Relaxed structures: Pm-3m SrTiO3(100) on I-42d CuInSe2(110)

6 cells of SrTiO3(100) on 2 of CuInSe2(110), with [010] along [1-10]; the film is strained by +4.9% and −0.8% in the plane and −0.9% along its normal. The learned potential PET-MAD placed the film on the substrate, for up to three pairs of terminations. DFT then relaxed up to 6 Å on each side of the interface, with the rest of the substrate held and the rest of the film rigid, and the same atoms of each slab alone.

The interface (22 Cu, 22 In, 90 O, 44 Se, 30 Sr and 30 Ti atoms), relaxed in r2SCAN+rVV10:
238
Lattice="4.7131 6.689 0 -9.4933 6.689 0 0 0 53.76" pbc="T T F"
Se -6.941 7.616 6.512
Se 0.162 7.616 6.512
Se -2.388 4.078 6.678
Se -4.778 10.767 6.678
In -9.012 6.515 7.383
In -1.908 6.515 7.383
Cu -6.826 9.763 7.4
Cu 0.277 9.763 7.4
Cu -6.184 6.815 8.621
Cu 0.919 6.815 8.621
Se -5.91 4.343 8.724
Se 1.193 4.343 8.724
In -1.187 3.265 8.825
In -3.577 9.954 8.825
Se -3.761 7.378 8.956
Se 3.342 7.378 8.956
Se -7.209 7.451 10.724
Se -0.106 7.451 10.724
In -4.744 3.377 10.848
In 2.359 3.377 10.848
Cu -2.399 6.683 10.831
Cu 4.705 6.683 10.831
Se -2.302 4.273 10.982
Se -4.692 10.962 10.982
Se -1.115 0.937 12.772
Se -3.506 7.626 12.772
Cu -1.195 3.345 12.896
In -5.942 6.689 12.896
In 1.161 6.689 12.896
Cu -3.585 10.034 12.896
Se 1.099 4.08 13.02
Se -1.291 10.769 13.02
Se -2.453 4.08 14.818
Se -4.843 10.769 14.818
In 0 0 14.942
Cu -4.747 3.344 14.942
Cu 2.357 3.344 14.942
In -2.39 6.689 14.942
Se -7.057 7.626 15.065
Se 0.046 7.626 15.065
Se -5.862 4.282 16.864
Se 1.241 4.282 16.864
In -1.195 3.345 16.987
Cu -5.942 6.689 16.987
Cu 1.161 6.689 16.987
In -3.585 10.034 16.987
Se -3.648 7.424 17.111
Se 3.455 7.424 17.111
Se -7.199 7.424 18.909
Se -0.096 7.424 18.909
Cu 0 0 19.033
In -4.747 3.344 19.033
In 2.357 3.344 19.033
Cu -2.39 6.689 19.033
Se -2.31 4.282 19.157
Se -4.701 10.971 19.157
Se -1.115 0.937 20.955
Se -3.506 7.626 20.955
Cu -1.195 3.345 21.079
In -5.942 6.689 21.079
In 1.161 6.689 21.079
Cu -3.585 10.034 21.079
Se 1.099 4.08 21.202
Se -1.291 10.769 21.202
Se -4.931 10.793 22.922
Se -2.435 4.059 22.983
In -2.383 6.657 23.1
In 4.698 6.698 23.127
Cu -0.01 10.004 23.122
Se 0.044 7.596 23.249
Se -7.104 7.693 23.193
Cu 2.255 3.431 23.26
In -3.523 9.997 24.938
Se -5.847 4.282 25.024
Cu -6.017 6.658 25.034
In -1.148 3.355 25.144
Cu 1.024 6.619 25.223
Se -3.727 7.429 25.2
Se 3.323 7.447 25.242
Se 1.303 4.233 25.346
Cu -9.185 6.64 26.56
Cu -2.051 6.611 26.634
Se -2.452 4.34 27.145
Se -7.04 7.242 27.114
Se -4.558 11.018 27.093
Se -0.009 7.542 27.166
In -6.784 9.745 27.414
In -0.259 10.14 27.38
O -5.586 3.945 29.346
O -6.815 9.877 29.551
Sr 0.115 2.471 29.93
O -0.278 5.074 29.916
Sr 2.536 5.866 29.892
O -3.415 7.256 29.859
O 2.222 8.438 29.905
O -4.46 12.963 29.864
Sr -6.044 6.784 29.952
Sr -0.612 7.917 30.043
Sr -3.775 10.274 29.952
Sr -2.91 4.691 30.063
O -2.609 11.8 31.534
Ti -8.881 6.401 31.643
O -7.745 7.908 31.628
O -5.054 8.513 31.571
Ti -2.528 1.892 31.714
Ti -0.169 5.224 31.719
O -4.632 5.618 31.746
Ti -3.343 7.498 31.667
O -2.275 9.076 31.67
O 0.452 9.559 31.706
Ti -6.555 9.72 31.726
O -5.479 11.232 31.731
O -1.495 3.475 31.834
O 1.27 3.935 31.821
Ti -5.708 4.088 31.811
O -1.824 6.306 31.84
O 0.954 6.756 31.772
O -1.003 0.718 31.919
O -6.551 9.558 33.636
O -1.121 10.728 33.638
Sr 0.152 2.413 33.717
Sr -2.929 4.66 33.735
O -0.262 5.145 33.726
Sr 2.544 5.795 33.714
Sr -6.159 6.897 33.713
O -3.502 7.425 33.674
Sr -0.605 7.924 33.733
O 2.027 8.496 33.722
Sr -3.832 10.22 33.722
O -4.145 12.888 33.679
O -1.429 3.494 35.603
O 1.331 4.051 35.603
Ti -0.251 5.166 35.603
O -4.594 5.723 35.603
O -1.833 6.281 35.603
O 0.928 6.838 35.603
Ti -3.415 7.396 35.603
O 3.688 7.396 35.603
O -7.758 7.953 35.603
O -4.997 8.511 35.603
Ti 2.106 8.511 35.603
O -2.237 9.068 35.603
Ti -6.58 9.625 35.603
O 0.524 9.625 35.603
Ti -1.059 10.74 35.603
O -5.401 11.298 35.603
O -2.641 11.855 35.603
Ti -4.223 12.97 35.603
Sr 0.153 2.379 37.537
Sr -3.011 4.609 37.537
O -0.251 5.166 37.537
Sr 2.51 5.723 37.537
Sr -6.176 6.838 37.537
O -3.415 7.396 37.537
Sr -0.655 7.953 37.537
O 2.106 8.511 37.537
O -6.58 9.625 37.537
Sr -3.819 10.183 37.537
O -1.059 10.74 37.537
O -4.223 12.97 37.537
O -1.429 3.494 39.47
O 1.331 4.051 39.47
Ti -0.251 5.166 39.47
O -4.594 5.723 39.47
O -1.833 6.281 39.47
O 0.928 6.838 39.47
Ti -3.415 7.396 39.47
O 3.688 7.396 39.47
O -7.758 7.953 39.47
O -4.997 8.511 39.47
Ti 2.106 8.511 39.47
O -2.237 9.068 39.47
Ti -6.58 9.625 39.47
O 0.524 9.625 39.47
Ti -1.059 10.74 39.47
O -5.401 11.298 39.47
O -2.641 11.855 39.47
Ti -4.223 12.97 39.47
Sr 0.153 2.379 41.404
Sr -3.011 4.609 41.404
O -0.251 5.166 41.404
Sr 2.51 5.723 41.404
Sr -6.176 6.838 41.404
O -3.415 7.396 41.404
Sr -0.655 7.953 41.404
O 2.106 8.511 41.404
O -6.58 9.625 41.404
Sr -3.819 10.183 41.404
O -1.059 10.74 41.404
O -4.223 12.97 41.404
O -0.974 0.776 43.327
O -4.138 3.005 43.327
O -1.371 3.571 43.331
O 1.383 4.12 43.327
Ti -0.327 5.073 43.315
O -7.303 5.235 43.327
O -4.536 5.801 43.331
O -1.782 6.35 43.327
O 0.985 6.916 43.331
Ti -3.491 7.303 43.315
O -7.7 8.031 43.331
Ti 2.03 8.417 43.315
O -4.946 8.579 43.327
O -2.179 9.146 43.331
Ti -6.655 9.532 43.315
Ti -1.134 10.647 43.315
O -5.344 11.375 43.331
Ti -4.299 12.877 43.315
O -2.562 1.883 45.262
O -5.726 4.113 45.262
O -0.205 5.227 45.262
O -8.89 6.342 45.262
O -3.369 7.457 45.262
O -6.534 9.687 45.262
Sr 0.087 2.291 45.368
Sr -3.078 4.521 45.368
Sr 2.443 5.636 45.368
Sr -6.242 6.751 45.368
Sr -0.721 7.865 45.368
Sr -3.886 10.095 45.368
O -1.351 3.6 47.09
Ti -0.332 5.056 47.086
O -4.515 5.83 47.09
O 1.006 6.944 47.09
Ti -3.496 7.286 47.086
O -7.68 8.059 47.09
Ti 2.025 8.401 47.086
O -2.159 9.174 47.09
Ti -6.661 9.516 47.086
Ti -1.14 10.631 47.086
O -5.323 11.404 47.09
Ti -4.304 12.86 47.086
O -0.974 0.776 47.253
O -4.138 3.006 47.253
O 1.383 4.121 47.253
O -7.302 5.236 47.253
O -1.782 6.351 47.253
O -4.946 8.58 47.253

The strained slab of Pm-3m SrTiO3(100) alone (90 O, 30 Sr and 30 Ti atoms), relaxed in r2SCAN+rVV10:
150
Lattice="4.7131 6.689 0 -9.4933 6.689 0 0 0 30.72" pbc="T T F"
O -0.311 5.091 6.641
O -3.478 7.323 6.641
O 2.045 8.441 6.641
O -6.638 9.555 6.641
O -1.117 10.668 6.641
O -4.285 12.894 6.641
Sr 0.226 2.499 6.865
Sr -2.938 4.727 6.864
Sr 2.585 5.841 6.865
Sr -6.101 6.957 6.865
Sr -0.58 8.073 6.865
Sr -3.747 10.303 6.864
Ti -2.549 1.92 8.52
Ti -5.713 4.149 8.52
Ti -0.191 5.264 8.519
Ti -8.877 6.379 8.52
Ti -3.356 7.494 8.519
Ti -6.521 9.723 8.52
O -1.47 3.453 8.564
O 1.305 4.026 8.579
O -4.631 5.68 8.564
O -1.858 6.259 8.576
O 0.89 6.796 8.562
O 3.662 7.372 8.576
O -7.797 7.912 8.561
O -5.025 8.485 8.578
O -2.278 9.028 8.562
O 0.495 9.599 8.58
O -5.44 11.256 8.565
O -2.666 11.833 8.577
O -0.28 5.139 10.503
O -3.443 7.367 10.503
O 2.077 8.481 10.504
O -6.609 9.596 10.504
O -1.089 10.712 10.504
O -4.252 12.942 10.503
Sr 0.175 2.424 10.563
Sr -2.989 4.654 10.563
Sr 2.532 5.769 10.563
Sr -6.154 6.883 10.564
Sr -0.633 7.998 10.563
Sr -3.797 10.228 10.564
O -1.437 3.496 12.422
O 1.324 4.053 12.422
Ti -0.259 5.168 12.422
O -4.601 5.725 12.422
O -1.841 6.283 12.422
O 0.92 6.84 12.422
Ti -3.423 7.398 12.422
O 3.68 7.398 12.422
O -7.766 7.955 12.422
O -5.005 8.512 12.422
Ti 2.098 8.512 12.422
O -2.245 9.07 12.422
Ti -6.587 9.627 12.422
O 0.516 9.627 12.422
Ti -1.066 10.742 12.422
O -5.409 11.3 12.422
O -2.649 11.857 12.422
Ti -4.231 12.972 12.422
Sr 0.146 2.381 14.356
Sr -3.019 4.611 14.356
O -0.259 5.168 14.356
Sr 2.502 5.725 14.356
Sr -6.183 6.84 14.356
O -3.423 7.398 14.356
Sr -0.662 7.955 14.356
O 2.098 8.512 14.356
O -6.587 9.627 14.356
Sr -3.827 10.185 14.356
O -1.066 10.742 14.356
O -4.231 12.972 14.356
O -1.437 3.496 16.289
O 1.324 4.053 16.289
Ti -0.259 5.168 16.289
O -4.601 5.725 16.289
O -1.841 6.283 16.289
O 0.92 6.84 16.289
Ti -3.423 7.398 16.289
O 3.68 7.398 16.289
O -7.766 7.955 16.289
O -5.005 8.512 16.289
Ti 2.098 8.512 16.289
O -2.245 9.07 16.289
Ti -6.587 9.627 16.289
O 0.516 9.627 16.289
Ti -1.066 10.742 16.289
O -5.409 11.3 16.289
O -2.649 11.857 16.289
Ti -4.231 12.972 16.289
Sr 0.146 2.381 18.223
Sr -3.019 4.611 18.223
O -0.259 5.168 18.223
Sr 2.502 5.725 18.223
Sr -6.183 6.84 18.223
O -3.423 7.398 18.223
Sr -0.662 7.955 18.223
O 2.098 8.512 18.223
O -6.587 9.627 18.223
Sr -3.827 10.185 18.223
O -1.066 10.742 18.223
O -4.231 12.972 18.223
O -0.981 0.778 20.146
O -4.146 3.007 20.146
O -1.379 3.573 20.15
O 1.375 4.122 20.146
Ti -0.334 5.075 20.134
O -7.31 5.237 20.146
O -4.543 5.803 20.15
O -1.789 6.352 20.146
O 0.978 6.918 20.15
Ti -3.499 7.305 20.134
O -7.708 8.033 20.15
Ti 2.022 8.419 20.134
O -4.954 8.581 20.146
O -2.187 9.148 20.15
Ti -6.663 9.534 20.134
Ti -1.142 10.649 20.134
O -5.351 11.377 20.15
Ti -4.306 12.879 20.134
O -2.569 1.885 22.081
O -5.734 4.115 22.081
O -0.213 5.229 22.081
O -8.898 6.344 22.081
O -3.377 7.459 22.081
O -6.542 9.689 22.081
Sr 0.079 2.293 22.187
Sr -3.085 4.523 22.187
Sr 2.436 5.638 22.187
Sr -6.25 6.753 22.187
Sr -0.729 7.867 22.187
Sr -3.893 10.097 22.187
O -1.359 3.602 23.909
Ti -0.339 5.058 23.905
O -4.523 5.832 23.909
O 0.998 6.946 23.909
Ti -3.504 7.288 23.905
O -7.688 8.061 23.909
Ti 2.017 8.403 23.905
O -2.167 9.176 23.909
Ti -6.668 9.518 23.905
Ti -1.147 10.633 23.905
O -5.331 11.406 23.909
Ti -4.312 12.862 23.905
O -0.981 0.778 24.072
O -4.146 3.008 24.072
O 1.375 4.123 24.072
O -7.31 5.238 24.072
O -1.789 6.353 24.072
O -4.954 8.582 24.072

The interface (22 Cu, 22 In, 90 O, 44 Se, 30 Sr and 30 Ti atoms), relaxed in r2SCAN+rVV10:
238
Lattice="4.7131 6.689 0 -9.4933 6.689 0 0 0 53.76" pbc="T T F"
Se -6.941 7.616 6.611
Se 0.162 7.616 6.611
Se -2.388 4.078 6.778
Se -4.778 10.767 6.778
In -9.012 6.515 7.482
In -1.908 6.515 7.482
Cu -6.826 9.763 7.499
Cu 0.277 9.763 7.499
Cu -6.184 6.815 8.72
Cu 0.919 6.815 8.72
Se -5.91 4.343 8.823
Se 1.193 4.343 8.823
In -1.187 3.265 8.925
In -3.577 9.954 8.925
Se -3.761 7.378 9.056
Se 3.342 7.378 9.056
Se -7.209 7.451 10.824
Se -0.106 7.451 10.824
In -4.744 3.377 10.947
In 2.359 3.377 10.947
Cu -2.399 6.683 10.931
Cu 4.705 6.683 10.931
Se -2.302 4.273 11.082
Se -4.692 10.962 11.082
Se -1.115 0.937 12.872
Se -3.506 7.626 12.872
Cu -1.195 3.345 12.995
In -5.942 6.689 12.995
In 1.161 6.689 12.995
Cu -3.585 10.034 12.995
Se 1.099 4.08 13.119
Se -1.291 10.769 13.119
Se -2.453 4.08 14.918
Se -4.843 10.769 14.918
In 0 0 15.041
Cu -4.747 3.344 15.041
Cu 2.357 3.344 15.041
In -2.39 6.689 15.041
Se -7.057 7.626 15.165
Se 0.046 7.626 15.165
Se -5.862 4.282 16.963
Se 1.241 4.282 16.963
In -1.195 3.345 17.087
Cu -5.942 6.689 17.087
Cu 1.161 6.689 17.087
In -3.585 10.034 17.087
Se -3.648 7.424 17.21
Se 3.455 7.424 17.21
Se -7.199 7.424 19.009
Se -0.096 7.424 19.009
Cu 0 0 19.133
In -4.747 3.344 19.133
In 2.357 3.344 19.133
Cu -2.39 6.689 19.133
Se -2.31 4.282 19.256
Se -4.701 10.971 19.256
Se -1.115 0.937 21.055
Se -3.506 7.626 21.055
Cu -1.195 3.345 21.178
In -5.942 6.689 21.178
In 1.161 6.689 21.178
Cu -3.585 10.034 21.178
Se 1.099 4.08 21.302
Se -1.291 10.769 21.302
Se -4.919 10.818 23.021
Se -2.411 4.027 23.128
Cu -4.729 3.331 23.238
In -2.333 6.637 23.174
In 4.643 6.711 23.248
Cu 2.295 3.396 23.298
Se -7.154 7.67 23.285
Se 0.089 7.598 23.375
Se -3.921 7.478 25.054
In -3.55 10.024 25.072
Se -5.857 4.251 25.17
Cu -6.177 6.597 25.158
In -1.102 3.341 25.305
Se 1.336 4.231 25.349
Cu 1.152 6.623 25.348
Se 3.433 7.422 25.492
Cu -2.304 6.788 26.492
Cu -9.058 6.504 26.802
Se -2.51 4.542 27.157
Se -0.226 7.415 27.16
Se -6.93 7.278 27.28
Se -4.576 10.88 27.286
In -0.024 9.95 27.405
In -6.985 9.844 27.523
O 1.442 3.754 29.247
O 0.457 9.554 29.571
O -4.478 5.69 29.654
O -2.207 8.979 29.665
Ti -2.685 4.743 29.844
Ti -5.899 6.908 29.787
Ti -0.456 7.933 29.804
O -4.992 8.439 29.846
Ti -3.555 10.251 29.796
O -1.34 3.456 29.926
O 1.066 6.783 29.934
O -5.374 11.315 29.941
O -2.548 11.713 29.864
Ti 0.355 2.357 29.955
Ti 2.781 5.89 29.998
O -1.702 6.228 30.019
O -0.916 0.702 30.103
O -7.722 7.882 30.06
Sr -5.567 4.111 31.561
Sr -3.247 7.502 31.627
Sr -6.362 9.65 31.645
Sr -2.495 1.961 31.686
O 0.417 2.687 31.727
O -3.05 4.511 31.697
Sr -0.074 5.249 31.726
O 2.463 5.502 31.75
Sr -8.655 6.242 31.684
O -5.995 6.711 31.711
O -0.536 8.056 31.683
O -3.702 10.095 31.7
O 3.756 7.332 33.545
O -1.35 3.427 33.636
Ti -2.832 4.71 33.645
O -1.739 6.197 33.576
O 1.01 6.806 33.635
Ti -5.961 6.923 33.627
O -7.691 7.886 33.605
O -4.939 8.458 33.634
Ti -3.607 10.263 33.64
O -5.293 11.265 33.641
O -2.536 11.763 33.641
Ti 0.381 2.51 33.679
O -4.484 5.688 33.707
Ti 2.715 5.814 33.668
Ti -0.456 8.072 33.655
O -2.174 8.969 33.675
O 0.593 9.579 33.689
O 1.427 4.01 33.791
Sr -2.474 1.833 35.575
O 0.287 2.391 35.575
Sr -5.638 4.063 35.575
O -2.878 4.62 35.575
Sr -0.117 5.178 35.575
O 2.643 5.735 35.575
Sr -8.803 6.293 35.575
O -6.042 6.85 35.575
Sr -3.281 7.407 35.575
O -0.521 7.965 35.575
Sr -6.446 9.637 35.575
O -3.685 10.194 35.575
O -0.891 0.718 37.508
Ti 0.287 2.391 37.508
O -4.056 2.948 37.508
O -1.295 3.505 37.508
O 1.465 4.063 37.508
Ti -2.878 4.62 37.508
O -7.22 5.178 37.508
O -4.46 5.735 37.508
Ti 2.643 5.735 37.508
O -1.699 6.292 37.508
Ti -6.042 6.85 37.508
O 1.061 6.85 37.508
O -7.624 7.965 37.508
Ti -0.521 7.965 37.508
O -4.864 8.522 37.508
O -2.103 9.08 37.508
Ti -3.685 10.194 37.508
O -5.268 11.309 37.508
Sr -2.474 1.833 39.442
O 0.287 2.391 39.442
Sr -5.638 4.063 39.442
O -2.878 4.62 39.442
Sr -0.117 5.178 39.442
O 2.643 5.735 39.442
Sr -8.803 6.293 39.442
O -6.042 6.85 39.442
Sr -3.281 7.407 39.442
O -0.521 7.965 39.442
Sr -6.446 9.637 39.442
O -3.685 10.194 39.442
O -0.891 0.718 41.375
Ti 0.287 2.391 41.375
O -4.056 2.948 41.375
O -1.295 3.505 41.375
O 1.465 4.063 41.375
Ti -2.878 4.62 41.375
O -7.22 5.178 41.375
O -4.46 5.735 41.375
Ti 2.643 5.735 41.375
O -1.699 6.292 41.375
Ti -6.042 6.85 41.375
O 1.061 6.85 41.375
O -7.624 7.965 41.375
Ti -0.521 7.965 41.375
O -4.864 8.522 41.375
O -2.103 9.08 41.375
Ti -3.685 10.194 41.375
O -5.268 11.309 41.375
Sr -2.443 1.883 43.229
Sr -5.607 4.113 43.229
Sr -0.086 5.228 43.229
Sr -8.772 6.343 43.229
Sr -3.251 7.457 43.229
Sr -6.415 9.687 43.229
O 0.265 2.355 43.287
O -2.9 4.585 43.287
O 2.621 5.7 43.287
O -6.064 6.815 43.287
O -0.543 7.929 43.287
O -3.708 10.159 43.287
O -0.927 0.674 45.238
O -4.091 2.904 45.238
O -1.314 3.479 45.217
O 1.43 4.019 45.238
O -7.256 5.133 45.238
O -4.479 5.708 45.217
O -1.735 6.248 45.238
O 1.042 6.823 45.217
O -7.643 7.938 45.217
O -4.899 8.478 45.238
O -2.122 9.053 45.217
O -5.287 11.283 45.217
Ti 0.345 2.493 45.279
Ti -2.819 4.723 45.279
Ti 2.702 5.838 45.279
Ti -5.983 6.952 45.279
Ti -0.462 8.067 45.279
Ti -3.627 10.297 45.279
Sr -2.4 1.955 46.931
Sr -5.564 4.185 46.931
Sr -0.043 5.3 46.931
Sr -8.729 6.415 46.931
Sr -3.208 7.529 46.931
Sr -6.372 9.759 46.931
O 0.234 2.311 47.152
O -2.93 4.54 47.152
O 2.591 5.655 47.152
O -6.095 6.77 47.152
O -0.574 7.885 47.152
O -3.738 10.115 47.152

The strained slab of Pm-3m SrTiO3(100) alone (90 O, 30 Sr and 30 Ti atoms), relaxed in r2SCAN+rVV10:
150
Lattice="4.7131 6.689 0 -9.4933 6.689 0 0 0 30.72" pbc="T T F"
O -1.349 3.443 6.656
O -4.514 5.674 6.656
O 1.006 6.788 6.656
O -7.679 7.902 6.654
O -2.158 9.017 6.654
O -5.322 11.248 6.657
Ti 0.361 2.511 6.812
O 1.385 3.965 6.816
Ti -2.804 4.741 6.811
Ti 2.718 5.855 6.811
O -1.779 6.194 6.814
Ti -5.968 6.971 6.811
O 3.742 7.309 6.814
Ti -0.446 8.085 6.811
O -4.944 8.425 6.814
O 0.577 9.539 6.815
Ti -3.611 10.314 6.811
O -2.587 11.768 6.815
Sr -2.414 1.933 8.528
Sr -5.578 4.164 8.528
Sr -0.057 5.279 8.528
Sr -8.743 6.393 8.527
Sr -3.222 7.507 8.527
Sr -6.386 9.738 8.529
O 0.238 2.333 8.636
O -2.927 4.565 8.636
O 2.595 5.681 8.636
O -6.091 6.795 8.636
O -0.571 7.91 8.636
O -3.734 10.138 8.636
Ti 0.35 2.499 10.585
O -1.349 3.442 10.575
O 1.406 3.994 10.572
Ti -2.814 4.729 10.585
O -4.515 5.671 10.575
Ti 2.707 5.843 10.585
O -1.759 6.224 10.573
O 1.007 6.787 10.575
Ti -5.979 6.958 10.585
O 3.763 7.338 10.573
O -7.678 7.902 10.576
Ti -0.457 8.073 10.585
O -4.922 8.453 10.573
O -2.157 9.017 10.576
O 0.598 9.568 10.573
Ti -3.621 10.302 10.585
O -5.322 11.246 10.575
O -2.567 11.798 10.573
Sr -2.478 1.841 12.5
O 0.282 2.399 12.5
Sr -5.642 4.071 12.5
O -2.882 4.628 12.5
Sr -0.121 5.186 12.5
O 2.639 5.743 12.5
Sr -8.807 6.301 12.5
O -6.046 6.858 12.5
Sr -3.286 7.415 12.5
O -0.526 7.973 12.5
Sr -6.45 9.645 12.5
O -3.69 10.203 12.5
O -0.896 0.726 14.434
Ti 0.282 2.399 14.434
O -4.06 2.956 14.434
O -1.3 3.514 14.434
O 1.461 4.071 14.434
Ti -2.882 4.628 14.434
O -7.225 5.186 14.434
O -4.464 5.743 14.434
Ti 2.639 5.743 14.434
O -1.704 6.301 14.434
Ti -6.046 6.858 14.434
O 1.057 6.858 14.434
O -7.629 7.973 14.434
Ti -0.526 7.973 14.434
O -4.868 8.53 14.434
O -2.108 9.088 14.434
Ti -3.69 10.203 14.434
O -5.272 11.317 14.434
Sr -2.478 1.841 16.367
O 0.282 2.399 16.367
Sr -5.642 4.071 16.367
O -2.882 4.628 16.367
Sr -0.121 5.186 16.367
O 2.639 5.743 16.367
Sr -8.807 6.301 16.367
O -6.046 6.858 16.367
Sr -3.286 7.415 16.367
O -0.526 7.973 16.367
Sr -6.45 9.645 16.367
O -3.69 10.203 16.367
O -0.896 0.726 18.301
Ti 0.282 2.399 18.301
O -4.06 2.956 18.301
O -1.3 3.514 18.301
O 1.461 4.071 18.301
Ti -2.882 4.628 18.301
O -7.225 5.186 18.301
O -4.464 5.743 18.301
Ti 2.639 5.743 18.301
O -1.704 6.301 18.301
Ti -6.046 6.858 18.301
O 1.057 6.858 18.301
O -7.629 7.973 18.301
Ti -0.526 7.973 18.301
O -4.868 8.53 18.301
O -2.108 9.088 18.301
Ti -3.69 10.203 18.301
O -5.272 11.317 18.301
Sr -2.447 1.891 20.155
O 0.26 2.363 20.213
Sr -5.612 4.121 20.155
O -2.904 4.593 20.213
Sr -0.091 5.236 20.155
O 2.617 5.708 20.213
Sr -8.776 6.351 20.155
O -6.069 6.823 20.213
Sr -3.255 7.466 20.155
O -0.548 7.938 20.213
Sr -6.419 9.695 20.155
O -3.712 10.167 20.213
O -1.319 3.487 22.143
O -4.483 5.716 22.143
O 1.038 6.831 22.143
O -7.648 7.946 22.143
O -2.127 9.061 22.143
O -5.291 11.291 22.143
O -0.931 0.682 22.163
Ti 0.341 2.501 22.204
O -4.096 2.912 22.163
O 1.425 4.027 22.163
Ti -2.823 4.731 22.204
O -7.26 5.142 22.163
Ti 2.698 5.846 22.204
O -1.739 6.256 22.163
Ti -5.988 6.96 22.204
Ti -0.467 8.075 22.204
O -4.904 8.486 22.163
Ti -3.631 10.305 22.204
Sr -2.404 1.963 23.856
Sr -5.569 4.193 23.856
Sr -0.048 5.308 23.856
Sr -8.733 6.423 23.856
Sr -3.212 7.538 23.856
Sr -6.377 9.767 23.856
O 0.23 2.319 24.077
O -2.934 4.549 24.077
O 2.587 5.663 24.077
O -6.099 6.778 24.077
O -0.578 7.893 24.077
O -3.742 10.123 24.077
